Relaxed structures: Au(111) on ZrN(001) (rock salt structure)

The metal film is strained to fit the substrate, and the learned potential PET-MAD placed it. DFT then relaxed the substrate's upper half and the film's two nearest planes, with the rest of the film rigid.

The substrate's slab alone (40 N and 40 Zr atoms), relaxed in r2SCAN+rVV10:
80
Lattice="3.2365 9.7096 0 -9.7096 3.2365 0 0 0 28.2274" pbc="T T F"
N 0 -0.001 5.5
N -6.473 3.236 5.5
N -3.236 3.236 5.5
N 0 3.236 5.5
N -6.473 6.473 5.5
N -3.236 6.473 5.5
N 0 6.473 5.5
N -6.473 9.709 5.5
N -3.236 9.709 5.5
N 0 9.709 5.5
Zr -4.855 1.618 5.649
Zr -1.618 1.618 5.649
Zr -8.091 4.854 5.649
Zr -4.855 4.854 5.649
Zr -1.618 4.854 5.649
Zr 1.618 4.855 5.649
Zr -4.855 8.091 5.649
Zr -1.618 8.091 5.649
Zr 1.618 8.091 5.649
Zr -4.855 11.328 5.649
Zr 0 0 7.828
N -4.855 1.618 7.828
N -1.618 1.618 7.828
Zr -6.473 3.236 7.828
Zr -3.236 3.236 7.828
Zr 0 3.236 7.828
N -8.091 4.855 7.828
N -4.855 4.855 7.828
N -1.618 4.855 7.828
N 1.618 4.855 7.828
Zr -6.473 6.473 7.828
Zr -3.236 6.473 7.828
Zr 0 6.473 7.828
N -4.855 8.091 7.828
N -1.618 8.091 7.828
N 1.618 8.091 7.828
Zr -6.473 9.71 7.828
Zr -3.236 9.71 7.828
Zr 0 9.71 7.828
N -4.855 11.328 7.828
N -0.001 -0.001 10.146
Zr -4.856 1.618 10.105
Zr -1.619 1.617 10.105
N -6.474 3.236 10.146
N -3.237 3.236 10.146
N -0.001 3.236 10.146
Zr -8.092 4.854 10.105
Zr -4.855 4.854 10.105
Zr -1.619 4.854 10.105
Zr 1.618 4.854 10.105
N -6.474 6.472 10.146
N -3.237 6.472 10.146
N -0.001 6.472 10.146
Zr -4.855 8.091 10.105
Zr -1.619 8.091 10.105
Zr 1.618 8.091 10.105
N -6.474 9.709 10.146
N -3.237 9.709 10.146
N -0.001 9.709 10.146
Zr -4.856 11.327 10.105
Zr -6.474 3.235 12.303
Zr -3.237 3.235 12.303
Zr -0.001 3.235 12.303
Zr -6.474 6.472 12.303
Zr -3.237 6.472 12.303
Zr -0.001 6.472 12.303
Zr -6.474 9.708 12.303
Zr -3.237 9.708 12.303
Zr -0.001 9.708 12.303
Zr 3.236 9.708 12.303
N -1.619 1.617 12.45
N -8.092 4.853 12.45
N -4.856 4.853 12.45
N -1.619 4.853 12.45
N 1.617 4.853 12.45
N -4.856 8.09 12.45
N -1.619 8.09 12.45
N 1.617 8.09 12.45
N -4.856 11.326 12.45
N -1.619 11.326 12.45

The strained film alone (60 Au atoms), relaxed in r2SCAN+rVV10:
60
Lattice="3.2365 9.7096 0 -9.7096 3.2365 0 0 0 28.2274" pbc="T T F"
Au -3.867 1.522 14.505
Au -1.277 2.817 14.505
Au -6.24 3.032 14.505
Au 1.312 4.111 14.505
Au -3.651 4.327 14.505
Au -8.614 4.543 14.505
Au -1.062 5.622 14.505
Au -6.024 5.837 14.505
Au 1.528 6.916 14.505
Au -3.435 7.132 14.505
Au -0.846 8.426 14.505
Au -5.809 8.642 14.505
Au 1.743 9.721 14.505
Au -3.219 9.937 14.505
Au -5.593 11.447 14.505
Au -0.551 1.361 16.985
Au -2.925 2.872 16.985
Au -7.887 3.088 16.985
Au -0.335 4.166 16.985
Au -5.298 4.382 16.985
Au -2.709 5.677 16.985
Au -7.671 5.892 16.985
Au -0.12 6.971 16.985
Au -5.082 7.187 16.985
Au 2.47 8.266 16.985
Au -2.493 8.482 16.985
Au -7.456 8.697 16.985
Au 0.096 9.776 16.985
Au -4.866 9.992 16.985
Au -2.277 11.287 16.985
Au -2.196 1.421 19.397
Au 0.393 2.716 19.397
Au -4.57 2.932 19.397
Au -1.981 4.226 19.397
Au -6.943 4.442 19.397
Au 0.609 5.521 19.397
Au -4.354 5.737 19.397
Au -1.765 7.031 19.397
Au -6.728 7.247 19.397
Au 0.824 8.326 19.397
Au -4.138 8.542 19.397
Au -1.549 9.836 19.397
Au -6.512 10.052 19.397
Au -3.923 11.347 19.397
Au -6.296 12.857 19.397
Au -3.851 1.493 21.765
Au -1.261 2.788 21.765
Au -6.224 3.004 21.765
Au 1.328 4.082 21.765
Au -3.635 4.298 21.765
Au -8.598 4.514 21.765
Au -1.046 5.593 21.765
Au -6.008 5.809 21.765
Au 1.544 6.887 21.765
Au -3.419 7.103 21.765
Au -0.83 8.398 21.765
Au -5.793 8.614 21.765
Au 1.759 9.692 21.765
Au -3.203 9.908 21.765
Au -5.577 11.419 21.765
